Relaxed structures from a DFT study of an O vacancy in amorphous In-Ga oxide (In:Ga = 3:1)

They can include metastable forms and reference structures, such as a clean host or a free molecule. Learned potentials proposed many of the starting structures, and made any amorphous part.

A periodic cell (Ga18In54O107, charge +2), relaxed in r2SCAN:
179
Lattice="13.2832 0 0 0 13.2832 0 0 0 13.2832" pbc="T T T"
O 12.454 11.237 0.142
O 0.509 0.389 0.222
In 10.852 2.033 0.238
O 6.996 4.763 0.223
O 4.048 4.814 0.311
O 13.014 5.202 0.313
O 5.82 2.085 0.377
O 5.633 7.601 0.417
O 7.614 12.516 0.405
O 9.849 11.405 0.513
In 12.215 7.239 0.894
O 4.651 12.481 0.994
Ga 11.202 10.139 1.37
Ga 9.197 13.055 1.418
In 4.269 1.306 1.487
In 9.755 5.179 1.503
Ga 8.329 8.695 1.516
O 3.015 8.908 1.566
O 10.942 0.55 1.737
In 6.977 3.212 1.7
O 6.877 9.79 1.739
O 8.343 1.508 1.869
O 11.45 3.315 1.884
O 8.513 6.93 1.937
In 12.945 12.741 1.9
O 1.476 3.154 1.97
In 2.985 11.236 1.97
In 5.115 8.579 2.169
In 6.379 11.752 2.199
O 12.312 8.818 2.3
In 3.237 4.633 2.371
In 13.069 4.632 2.448
O 1.471 5.859 2.475
O 11.371 6.122 2.538
O 9.723 9.45 2.497
O 4.988 3.268 2.679
O 1.117 11.393 2.683
O 11.657 11.368 2.809
O 8.345 4.348 2.891
O 4.056 6.546 2.908
O 4.676 10.612 2.97
O 8.548 12.287 3.039
In 2.18 7.699 3.071
O 3.122 0.792 3.153
O 5.94 0.129 3.436
In 11.526 1.986 3.491
O 13.169 0.69 3.668
In 7.637 6.208 3.727
In 10.828 7.911 3.735
In 7.943 0.884 3.894
In 1.55 2.167 3.894
O 6.284 7.905 3.882
In 13.218 10.156 3.911
In 10.003 11.146 4.051
O 12.965 3.46 4.289
Ga 4.358 0.17 4.401
O 0.72 8.254 4.369
O 3.669 8.614 4.461
O 9.818 1.856 4.605
O 3.024 3.879 4.62
Ga 4.689 7.008 4.629
In 5.181 3.466 4.806
O 5.784 5.508 4.84
O 8.88 7.748 4.767
O 7.103 2.526 4.901
O 11.394 9.635 4.932
Ga 4.547 10.22 4.852
O 6.378 10.428 5.067
Ga 7.435 8.868 5.237
O 3.786 11.923 5.231
O 11.47 6.746 5.366
In 8.949 3.525 5.461
O 8.285 5.407 5.601
O 8.814 10.337 5.634
O 4.582 1.528 5.683
O 0.531 11.251 5.656
O 1.604 1.336 5.825
O 11.011 12.353 5.79
In 13.148 13.268 5.838
O 8.168 0.163 5.97
In 0.044 7.256 6.07
O 3.694 6.657 6.299
O 11.978 1.723 6.376
In 12.484 3.761 6.419
O 0.676 5.293 6.407
In 2.654 4.858 6.507
In 7.385 11.604 6.509
In 9.759 6.661 6.576
In 10.115 0.807 6.682
O 6.626 7.985 6.719
Ga 3.099 1.646 6.825
O 4.34 9.726 6.767
In 10.598 10.284 6.779
In 6.682 1.589 6.886
O 10.521 4.481 6.867
In 6.552 5.832 6.886
O 5.886 3.759 6.957
Ga 3.203 8.283 7.097
O 1.404 8.616 7.054
Ga 0.748 10.367 7.235
In 3.935 11.774 7.329
O 5.854 12.787 7.263
O 8.756 2.408 7.404
O 10.186 8.411 7.673
O 3.077 3.24 7.759
O 0.066 12.861 7.969
O 3.334 0.376 8.11
O 12.644 6.977 8.149
O 12.388 10.06 8.143
O 8.35 6.025 8.202
O 2.098 11.071 8.268
O 9.969 11.624 8.329
In 5.892 9.198 8.395
O 7.465 10.606 8.375
O 13.154 3.811 8.586
In 9.232 4.127 8.624
O 5.517 5.845 8.779
Ga 11.641 8.366 8.764
O 6.061 1.683 8.862
O 3.763 8.293 8.927
Ga 0.2 5.623 9.023
In 5.549 3.641 9.07
O 2.097 5.516 9.102
In 11.803 12.147 9.059
O 10.956 0.888 9.165
O 4.783 11.056 9.215
In 1.684 13.168 9.218
In 5.835 12.973 9.421
Ga 8.634 11.325 9.586
In 2.102 3.435 9.677
In 12.289 2.379 9.902
O 7.42 4.251 9.884
Ga 7.178 6.337 9.869
In 2.961 10.111 9.946
O 6.856 8.224 9.965
O 7.912 12.992 9.98
O 1.008 1.685 10.072
In 3.889 6.454 10.056
O 10.412 3.483 10.26
In 9.336 1.191 10.446
O 11.261 8.448 10.518
O 4.078 3.774 10.562
O 12.903 5.68 10.779
O 2.482 12.22 10.854
O 12.316 11.666 10.983
O 8.605 6.23 11.12
O 1.254 9.787 11.175
O 9.43 11.019 11.247
O 5.66 6.334 11.35
O 5.197 0.031 11.356
O 8.031 2.11 11.694
O 4.123 9.545 11.67
In 8.149 4.22 11.843
O 2.826 6.971 11.769
In 12.639 9.361 11.784
O 1.81 3.9 11.868
In 9.731 7.808 11.859
In 6.115 8.641 11.898
In 11.501 4.701 12.006
O 6.467 10.725 12.016
O 12.383 2.7 12.139
O 10.36 0.434 12.185
In 1.154 5.909 12.235
In 4.427 11.633 12.268
Ga 10.925 11.941 12.281
In 0.937 11.99 12.255
Ga 3.646 3.505 12.354
In 6.757 0.725 12.475
Ga 8.185 10.884 12.702
In 2.452 8.834 12.801
O 8.284 8.932 12.905
O 0.509 7.899 12.976
O 9.788 3.809 13.115
Ga 5.531 5.853 13.138
O 10.61 6.311 13.056
O 3.097 1.955 13.159
In 1.012 2.391 13.212
O 11.109 8.929 13.161
O 2.524 11.063 13.262

A periodic cell (Ga18In54O107, charge +2), relaxed in HSE06:
179
Lattice="13.2832 0 0 0 13.2832 0 0 0 13.2832" pbc="T T T"
O 0.519 0.388 0.234
In 10.865 2.041 0.244
O 6.983 4.734 0.189
O 12.454 11.263 0.153
O 4.055 4.808 0.313
O 13.027 5.231 0.322
O 5.82 2.052 0.416
O 5.635 7.595 0.413
O 7.615 12.515 0.408
O 9.846 11.401 0.515
In 12.219 7.249 0.888
O 4.64 12.464 1.005
Ga 11.207 10.139 1.368
Ga 9.196 13.058 1.424
In 4.252 1.285 1.477
In 9.745 5.207 1.5
Ga 8.334 8.7 1.519
O 3.015 8.884 1.555
O 10.934 0.561 1.738
In 6.967 3.22 1.697
O 6.877 9.783 1.76
O 8.323 1.508 1.881
O 11.481 3.308 1.876
O 8.5 6.937 1.942
In 12.943 12.738 1.905
O 1.473 3.153 1.972
In 2.976 11.177 1.959
In 5.123 8.561 2.172
In 6.369 11.741 2.193
O 12.305 8.813 2.296
In 3.25 4.633 2.38
In 13.073 4.638 2.449
O 1.485 5.84 2.519
O 11.368 6.128 2.527
O 9.731 9.446 2.494
O 5.004 3.296 2.689
O 1.12 11.386 2.677
O 11.661 11.365 2.806
O 8.325 4.373 2.859
O 4.056 6.547 2.921
O 4.669 10.591 2.963
O 8.562 12.295 3.046
In 2.189 7.69 3.078
O 3.14 0.822 3.16
O 5.948 0.095 3.448
In 11.524 1.994 3.478
O 13.155 0.695 3.661
In 7.638 6.211 3.733
In 10.834 7.92 3.735
In 7.931 0.886 3.888
In 1.538 2.16 3.879
O 6.283 7.892 3.888
In 13.218 10.16 3.911
In 10.008 11.146 4.046
O 12.953 3.458 4.288
Ga 4.363 0.173 4.402
O 0.724 8.261 4.356
O 3.676 8.613 4.464
O 9.818 1.883 4.592
O 3.037 3.871 4.608
Ga 4.69 7.006 4.642
In 5.192 3.468 4.809
O 8.881 7.747 4.767
O 7.104 2.52 4.911
O 5.78 5.51 4.869
O 11.39 9.649 4.923
Ga 4.553 10.217 4.853
O 6.381 10.412 5.083
Ga 7.436 8.858 5.249
O 3.808 11.924 5.235
O 11.474 6.777 5.369
In 8.934 3.522 5.482
O 8.287 5.405 5.593
O 8.817 10.347 5.633
O 4.581 1.536 5.68
O 0.511 11.262 5.652
O 1.597 1.333 5.799
O 11 12.361 5.776
In 13.142 13.273 5.844
O 8.154 0.167 5.961
In 0.052 7.259 6.063
O 3.661 6.66 6.294
O 11.973 1.718 6.394
In 12.472 3.762 6.418
O 0.667 5.294 6.384
In 2.635 4.856 6.45
In 7.383 11.606 6.5
In 10.103 0.816 6.608
In 9.761 6.656 6.565
O 6.624 7.975 6.728
Ga 3.086 1.657 6.804
O 4.343 9.729 6.773
In 10.598 10.28 6.773
In 6.679 1.59 6.892
O 10.514 4.483 6.856
In 6.562 5.824 6.898
O 5.906 3.755 6.974
O 1.4 8.633 7.024
Ga 3.194 8.294 7.094
Ga 0.744 10.382 7.232
In 3.942 11.78 7.33
O 5.864 12.786 7.271
O 8.769 2.405 7.398
O 3.029 3.259 7.719
O 10.201 8.4 7.655
O 0.066 12.835 7.973
O 3.306 0.377 8.076
O 12.386 10.056 8.129
O 8.355 6.009 8.199
O 12.676 6.991 8.157
O 2.109 11.067 8.256
O 9.995 11.603 8.336
In 5.892 9.207 8.388
O 7.468 10.608 8.365
O 13.107 3.833 8.57
In 9.245 4.123 8.625
O 5.518 5.834 8.789
Ga 11.648 8.367 8.753
O 6.036 1.681 8.852
O 3.75 8.305 8.923
Ga 0.19 5.619 9.036
In 5.575 3.643 9.087
In 11.806 12.154 9.074
O 2.082 5.51 9.159
O 4.783 11.071 9.212
In 1.678 13.187 9.206
O 10.993 0.883 9.257
In 5.851 12.977 9.423
Ga 8.644 11.331 9.569
In 2.128 3.441 9.669
In 12.292 2.408 9.911
O 7.437 4.25 9.891
Ga 7.174 6.339 9.873
In 2.957 10.139 9.945
O 7.93 13.001 9.935
O 1.01 1.72 10.02
In 3.883 6.484 10.045
O 6.819 8.223 9.963
O 10.414 3.507 10.264
In 9.35 1.163 10.48
O 11.26 8.441 10.509
O 4.084 3.717 10.56
O 12.892 5.669 10.791
O 2.43 12.233 10.843
O 12.3 11.639 10.992
O 8.588 6.247 11.133
O 1.258 9.779 11.174
O 9.408 11.043 11.246
O 5.638 6.339 11.344
O 5.239 13.271 11.369
O 8.032 2.101 11.693
O 4.114 9.55 11.659
In 8.174 4.216 11.838
O 2.82 6.966 11.765
In 12.645 9.35 11.76
O 1.807 3.897 11.879
In 9.74 7.807 11.862
In 6.102 8.632 11.897
In 11.515 4.703 12.034
O 6.457 10.692 12.071
O 10.355 0.432 12.223
O 12.392 2.707 12.153
In 1.151 5.908 12.218
In 4.45 11.613 12.289
Ga 10.925 11.939 12.294
In 0.933 11.986 12.271
Ga 3.633 3.512 12.352
In 6.761 0.733 12.497
Ga 8.19 10.879 12.707
In 2.449 8.825 12.785
O 8.307 8.932 12.912
O 0.508 7.898 12.962
O 9.8 3.819 13.126
Ga 5.533 5.847 13.127
O 10.614 6.319 13.056
O 11.132 8.941 13.145
O 3.098 1.963 13.167
In 1.021 2.386 13.228
O 2.533 11.057 13.251

A periodic cell (Ga18In54O107, charge +2), relaxed in r2SCAN:
179
Lattice="13.2832 0 0 0 13.2832 0 0 0 13.2832" pbc="T T T"
O 13.098 11.749 0.033
In 0.811 2.946 0.093
O 6.89 4.751 0.1
In 11.051 2.061 0.214
O 5.247 2.284 0.198
O 3.95 4.735 0.301
O 13.109 5.023 0.295
O 10.27 11.345 0.299
O 5.465 7.562 0.379
O 2.995 12.266 0.412
O 0.08 1.024 0.477
In 12.249 7.219 0.84
O 5.543 12.713 0.964
In 3.972 0.899 1.243
Ga 9.364 12.789 1.201
In 9.663 5.221 1.424
Ga 11.153 10.02 1.391
Ga 8.259 8.684 1.503
O 2.849 8.946 1.482
O 7.671 1.522 1.637
O 10.76 0.595 1.717
In 6.653 3.363 1.658
O 6.774 9.719 1.759
O 11.568 3.259 1.919
In 12.896 12.825 1.945
O 8.482 6.941 1.954
In 2.732 11.02 2.011
O 1.554 3.271 2.117
In 5.031 8.53 2.169
O 12.275 8.758 2.326
In 3.201 4.687 2.376
O 9.654 9.475 2.449
O 1.39 5.924 2.508
O 11.319 6.112 2.463
In 13.011 4.697 2.563
In 6.423 11.582 2.562
O 11.607 11.354 2.712
O 4.919 3.482 2.794
O 8.237 4.364 2.792
O 0.988 11.425 2.807
O 8.538 12.302 2.838
O 3.983 6.612 2.917
O 4.516 10.632 2.897
O 3.154 0.813 3.149
In 2.1 7.725 3.105
In 11.528 2.021 3.594
O 13.155 0.716 3.701
In 7.849 0.964 3.698
In 7.565 6.162 3.722
In 10.738 7.867 3.705
O 6.002 13.175 3.827
O 6.233 7.866 3.854
In 1.575 2.223 3.969
In 13.113 10.146 3.968
In 9.968 11.218 4.016
Ga 4.309 0.168 4.449
O 9.685 1.866 4.424
O 12.956 3.504 4.364
O 0.681 8.288 4.43
O 3.622 8.648 4.401
Ga 4.634 7.033 4.681
O 2.954 3.886 4.786
O 8.831 7.71 4.758
Ga 4.426 10.255 4.846
O 7.016 2.514 4.87
In 5.099 3.479 4.884
O 5.699 5.529 4.905
O 11.281 9.619 4.87
O 6.29 10.414 4.876
Ga 7.372 8.838 5.188
O 11.443 6.727 5.321
O 3.678 11.927 5.273
In 8.878 3.472 5.433
O 8.716 10.334 5.504
O 8.242 5.364 5.577
O 4.5 1.518 5.734
O 0.461 11.228 5.696
O 10.952 12.335 5.667
In 13.085 13.244 5.829
O 8.13 0.148 5.859
O 1.532 1.323 5.868
In 0.009 7.222 6.083
O 11.83 1.693 6.218
O 3.58 6.715 6.316
In 7.259 11.627 6.344
In 12.434 3.716 6.461
O 0.635 5.276 6.547
In 9.74 6.597 6.558
O 6.512 7.945 6.632
In 10.017 0.717 6.673
In 2.635 4.867 6.681
In 10.49 10.203 6.712
In 6.642 1.536 6.842
O 10.472 4.457 6.841
O 4.282 9.747 6.757
Ga 3.028 1.629 6.879
In 6.528 5.789 6.895
O 5.868 3.703 6.99
O 1.335 8.614 7.107
Ga 3.129 8.324 7.168
O 8.718 2.376 7.332
Ga 0.687 10.364 7.289
O 5.82 12.774 7.301
In 3.907 11.795 7.387
O 10.127 8.362 7.671
O 3.064 3.185 7.857
O 13.185 12.829 7.964
O 12.564 6.908 8.098
O 12.293 10.026 8.102
O 7.389 10.454 8.088
O 9.854 11.613 8.147
O 3.232 0.361 8.17
O 8.306 5.992 8.181
In 5.825 9.126 8.344
O 2.051 11.073 8.317
O 13.095 3.695 8.56
In 9.171 4.065 8.59
Ga 11.615 8.321 8.74
O 5.474 5.77 8.761
O 6.215 1.629 8.88
Ga 0.193 5.531 8.896
O 3.778 8.34 8.962
In 11.634 12.081 9.049
In 5.539 3.547 9.108
O 2.114 5.432 9.053
O 10.799 0.849 9.162
In 1.53 13.105 9.203
O 4.777 11.09 9.273
Ga 8.547 11.02 9.366
In 5.878 12.98 9.539
In 2.115 3.315 9.79
In 12.166 2.338 9.921
O 7.394 4.248 9.899
Ga 7.196 6.309 9.879
O 6.819 8.196 9.921
O 7.949 12.682 9.949
In 3.884 6.447 9.961
In 2.996 10.28 10.089
O 0.899 1.591 10.152
O 10.363 3.603 10.228
O 11.458 8.265 10.516
In 9.215 0.906 10.579
O 4.118 3.474 10.627
O 12.939 5.618 10.673
O 9.268 10.271 10.857
O 12.13 11.36 10.877
O 2.267 12.242 10.92
O 8.627 6.263 11.13
O 1.441 9.374 11.052
O 5.643 6.359 11.302
O 5.336 0.068 11.498
In 12.797 9.432 11.641
In 9.772 7.959 11.73
O 8.004 2.022 11.762
In 8.184 4.148 11.819
In 11.385 4.799 11.837
O 2.944 6.783 11.761
O 1.91 3.9 11.855
In 6.121 8.569 11.889
O 4.088 9.712 11.94
O 6.54 10.609 11.922
O 12.333 2.886 12
O 10.706 0.482 12.056
In 1.147 5.848 12.111
Ga 8.322 10.813 12.356
Ga 11.514 12.152 12.409
Ga 3.798 3.188 12.458
In 4.798 11.646 12.497
In 1.417 13.129 12.553
In 2.512 8.565 12.711
In 6.745 0.827 12.946
O 8.34 8.929 12.948
Ga 5.372 5.806 13.046
O 10.64 6.396 12.993
O 0.568 7.759 12.958
O 2.675 1.718 13.051
O 9.817 3.818 13.127
O 11.351 9.011 13.099
O 8.151 12.53 13.126

A periodic cell (Ga18In54O107, charge +2), relaxed in HSE06:
179
Lattice="13.2832 0 0 0 13.2832 0 0 0 13.2832" pbc="T T T"
O 13.095 11.757 0.045
In 0.822 2.925 0.091
O 6.883 4.727 0.076
In 11.05 2.066 0.228
O 5.241 2.26 0.211
O 3.96 4.725 0.298
O 13.133 4.991 0.298
O 10.278 11.33 0.317
O 5.466 7.556 0.378
O 3.006 12.227 0.413
O 0.107 1.011 0.493
In 12.25 7.229 0.835
O 5.542 12.699 0.964
In 3.972 0.87 1.232
Ga 9.384 12.771 1.203
In 9.663 5.239 1.426
Ga 11.158 10.011 1.401
Ga 8.27 8.683 1.517
O 2.847 8.928 1.476
O 10.757 0.602 1.735
O 7.648 1.538 1.651
In 6.651 3.374 1.653
O 6.782 9.703 1.795
O 11.579 3.254 1.911
O 8.474 6.937 1.956
In 2.735 10.987 2.011
In 12.894 12.818 1.957
O 1.567 3.267 2.114
In 5.041 8.513 2.173
O 12.266 8.746 2.332
In 3.208 4.688 2.373
O 11.328 6.112 2.45
In 13.02 4.693 2.55
O 1.403 5.909 2.536
O 9.666 9.465 2.462
In 6.422 11.574 2.552
O 11.611 11.347 2.716
O 4.946 3.544 2.804
O 8.23 4.386 2.78
O 0.992 11.407 2.791
O 8.544 12.301 2.841
O 3.98 6.617 2.925
O 4.518 10.612 2.893
O 3.176 0.822 3.137
In 2.105 7.717 3.107
In 11.523 2.023 3.568
O 13.14 0.72 3.697
In 7.83 0.961 3.688
In 7.563 6.169 3.722
In 10.757 7.875 3.715
O 5.998 13.162 3.804
In 1.572 2.218 3.949
O 6.23 7.852 3.864
In 13.118 10.155 3.977
In 9.968 11.208 4.016
O 12.934 3.499 4.343
Ga 4.315 0.166 4.444
O 9.685 1.883 4.431
O 0.685 8.298 4.413
O 3.626 8.647 4.41
Ga 4.627 7.031 4.689
O 2.966 3.867 4.778
O 8.836 7.714 4.752
O 7.013 2.509 4.865
In 5.106 3.486 4.887
O 5.686 5.532 4.936
O 11.286 9.636 4.875
Ga 4.437 10.251 4.851
O 6.298 10.403 4.893
Ga 7.374 8.83 5.197
O 11.448 6.758 5.335
O 3.702 11.925 5.276
In 8.842 3.488 5.429
O 8.722 10.338 5.516
O 8.227 5.378 5.568
O 10.933 12.355 5.64
O 4.509 1.52 5.723
O 0.441 11.251 5.693
O 8.096 0.146 5.836
O 1.542 1.316 5.83
In 13.084 13.262 5.833
In 0.023 7.237 6.079
O 11.842 1.703 6.236
O 3.557 6.718 6.317
In 12.409 3.751 6.43
In 7.26 11.62 6.351
In 9.997 0.765 6.513
O 0.633 5.286 6.465
In 9.731 6.598 6.542
In 2.61 4.868 6.635
O 6.518 7.943 6.644
In 10.492 10.194 6.717
In 6.636 1.534 6.843
O 10.444 4.467 6.805
O 4.287 9.755 6.766
Ga 3.025 1.646 6.85
In 6.525 5.788 6.906
O 5.894 3.695 7
O 1.337 8.65 7.072
Ga 3.122 8.338 7.162
O 8.73 2.377 7.311
Ga 0.681 10.395 7.29
O 5.829 12.768 7.307
In 3.911 11.804 7.391
O 10.148 8.343 7.655
O 3.036 3.206 7.817
O 13.186 12.806 7.961
O 3.211 0.368 8.129
O 12.625 6.933 8.11
O 12.295 10.023 8.094
O 7.373 10.466 8.103
O 8.303 5.979 8.177
O 9.875 11.574 8.168
In 5.817 9.131 8.336
O 2.054 11.087 8.316
O 12.997 3.76 8.51
In 9.185 4.066 8.58
Ga 11.629 8.321 8.729
O 5.473 5.752 8.773
O 6.198 1.619 8.867
Ga 0.182 5.534 8.931
O 3.769 8.345 8.952
In 5.574 3.544 9.119
O 2.099 5.418 9.075
In 11.629 12.11 9.056
In 1.523 13.153 9.18
O 10.846 0.85 9.297
O 4.755 11.117 9.286
Ga 8.554 11.015 9.369
In 5.899 12.977 9.541
In 2.175 3.333 9.787
In 12.171 2.393 9.904
O 7.415 4.243 9.903
Ga 7.194 6.308 9.879
In 3.88 6.467 9.944
O 6.773 8.186 9.915
O 0.907 1.677 10.038
O 7.963 12.678 9.954
In 2.968 10.325 10.1
O 10.373 3.663 10.224
O 11.441 8.27 10.505
In 9.232 0.868 10.636
O 4.145 3.43 10.629
O 12.95 5.603 10.705
O 9.231 10.251 10.865
O 12.086 11.356 10.884
O 2.2 12.283 10.903
O 8.602 6.281 11.143
O 1.427 9.425 11.091
O 5.621 6.361 11.301
O 5.375 0.03 11.506
In 12.775 9.433 11.618
O 2.925 6.798 11.732
In 9.772 7.949 11.735
O 8.013 2.014 11.774
In 8.201 4.142 11.816
O 1.931 3.882 11.866
In 11.403 4.788 11.86
In 6.081 8.547 11.876
O 4.064 9.722 11.93
O 12.326 2.864 12.003
O 6.53 10.558 11.982
In 1.165 5.825 12.126
O 10.656 0.457 12.157
Ga 8.314 10.787 12.375
Ga 11.513 12.142 12.428
Ga 3.804 3.168 12.465
In 4.821 11.628 12.508
In 1.422 13.092 12.592
In 2.498 8.562 12.703
In 6.755 0.822 12.961
Ga 5.377 5.798 13.04
O 10.657 6.395 12.988
O 0.578 7.725 12.963
O 8.381 8.927 12.975
O 2.682 1.692 13.052
O 9.821 3.831 13.137
O 11.379 9.013 13.1
O 8.143 12.504 13.153

A periodic cell (Ga18In54O107, charge +2), relaxed in r2SCAN:
179
Lattice="13.2832 0 0 0 13.2832 0 0 0 13.2832" pbc="T T T"
O 5.39 2.452 0.09
O 7.035 4.868 0.114
In 10.894 2.022 0.161
In 0.705 2.797 0.221
O 2.943 11.817 0.156
O 0.297 0.678 0.293
O 13.052 5.079 0.292
O 10.053 11.285 0.28
O 12.663 11.258 0.297
O 4.027 4.783 0.351
O 5.535 7.596 0.398
In 12.231 7.21 0.829
O 5.407 12.86 0.989
Ga 9.282 12.801 1.211
In 9.497 5.4 1.306
Ga 11.303 10.111 1.328
In 4.225 1.323 1.529
Ga 8.312 8.807 1.48
O 2.925 8.921 1.49
O 7.665 1.522 1.644
In 6.745 3.405 1.61
O 10.745 0.553 1.651
O 12.113 2.915 1.696
O 6.803 9.809 1.741
In 12.992 12.728 1.9
O 8.467 7.073 2
In 2.797 11.034 1.998
O 1.662 3.213 2.115
In 5.08 8.562 2.178
O 12.296 8.741 2.32
In 3.208 4.669 2.407
O 11.259 6.043 2.421
O 9.728 9.522 2.436
In 12.98 4.697 2.546
O 1.383 5.888 2.51
In 6.404 11.688 2.494
O 4.908 3.207 2.715
O 8.208 4.451 2.736
O 1.045 11.362 2.812
O 11.635 11.387 2.788
O 3.998 6.555 2.921
O 4.566 10.665 2.912
O 8.521 12.324 2.871
In 2.115 7.706 3.064
O 3.134 0.75 3.197
In 11.581 1.936 3.508
O 13.209 0.652 3.673
In 7.888 0.998 3.718
In 10.737 7.876 3.672
In 7.592 6.191 3.755
O 6.011 13.225 3.84
O 6.242 7.876 3.868
In 1.575 2.187 3.966
In 13.131 10.116 3.974
In 9.974 11.188 4
O 9.697 2.034 4.196
O 12.918 3.476 4.319
O 3.661 8.633 4.341
O 0.724 8.26 4.43
Ga 4.316 0.139 4.492
O 3.006 3.889 4.739
Ga 4.647 7.01 4.663
O 8.844 7.719 4.784
Ga 4.45 10.23 4.844
O 7.068 2.53 4.918
In 5.14 3.444 4.863
O 5.726 5.495 4.861
O 11.308 9.581 4.888
O 6.303 10.41 4.927
Ga 7.386 8.85 5.21
O 11.447 6.699 5.278
O 3.681 11.895 5.279
In 8.985 3.439 5.501
O 8.741 10.342 5.512
O 8.285 5.331 5.577
O 4.496 1.526 5.734
O 0.48 11.21 5.701
O 10.97 12.304 5.696
In 13.063 13.216 5.816
O 8.21 0.184 5.882
O 1.488 1.379 5.904
In 0.011 7.176 6.057
O 11.773 1.665 6.178
O 3.601 6.692 6.295
In 7.294 11.659 6.329
In 12.457 3.658 6.45
O 0.648 5.226 6.51
In 9.766 6.603 6.554
O 6.534 7.921 6.638
In 2.653 4.847 6.654
O 4.279 9.707 6.743
In 10.521 10.217 6.712
In 10.064 0.607 6.88
Ga 3.028 1.642 6.877
In 6.679 1.554 6.87
O 10.515 4.447 6.873
In 6.557 5.767 6.882
O 5.857 3.714 6.989
O 1.34 8.56 7.108
Ga 3.141 8.285 7.176
Ga 0.715 10.314 7.27
O 5.836 12.793 7.273
O 8.761 2.358 7.396
In 3.922 11.766 7.373
O 10.174 8.367 7.67
O 3.069 3.191 7.87
O 13.145 12.868 7.968
O 3.245 0.342 8.126
O 12.569 6.874 8.095
O 12.325 10.029 8.118
O 7.431 10.46 8.067
O 8.333 5.988 8.173
O 9.893 11.671 8.15
In 5.854 9.127 8.332
O 2.058 11.049 8.297
O 13.106 3.672 8.575
In 9.209 4.081 8.619
Ga 11.658 8.316 8.75
O 5.496 5.788 8.762
O 6.155 1.65 8.884
Ga 0.195 5.516 8.923
O 3.79 8.315 8.959
In 5.521 3.577 9.107
O 2.11 5.428 9.075
In 11.682 12.011 9.114
In 1.528 13.103 9.133
O 10.827 0.837 9.156
O 4.817 11.059 9.222
Ga 8.547 11.076 9.357
In 5.838 12.986 9.512
In 2.107 3.344 9.822
In 12.202 2.311 9.948
O 7.401 4.241 9.887
Ga 7.208 6.32 9.863
O 6.86 8.207 9.907
O 7.925 12.754 9.856
In 3.903 6.439 9.992
In 3.034 10.257 10.073
O 0.965 1.58 10.179
O 10.375 3.584 10.281
In 9.216 0.919 10.539
O 11.504 8.321 10.526
O 4.091 3.587 10.642
O 12.984 5.567 10.71
O 2.431 12.282 10.773
O 9.332 10.415 10.853
O 12.262 11.43 10.955
O 8.657 6.263 11.089
O 1.465 9.441 11.1
O 5.674 6.37 11.31
O 5.302 0.058 11.472
In 9.802 7.962 11.71
O 8.08 2.041 11.788
In 8.24 4.163 11.784
O 2.947 6.771 11.784
In 12.828 9.461 11.756
O 4.18 9.627 11.848
In 11.451 4.763 11.904
In 6.173 8.59 11.879
O 6.592 10.646 11.916
O 10.658 0.416 12.039
O 12.323 2.795 12.041
O 1.881 3.812 11.991
In 1.18 5.822 12.182
In 1.874 0.003 12.423
Ga 8.376 10.847 12.393
Ga 3.791 3.276 12.48
In 4.842 11.616 12.508
Ga 11.421 12.08 12.452
In 2.557 8.598 12.713
In 6.702 0.864 12.875
O 8.328 8.916 12.9
O 10.606 6.379 12.959
O 0.596 7.776 12.992
Ga 5.448 5.851 13.071
O 11.281 8.935 13.102
O 2.862 1.729 13.203
O 9.828 3.827 13.197
O 8.036 12.575 13.164
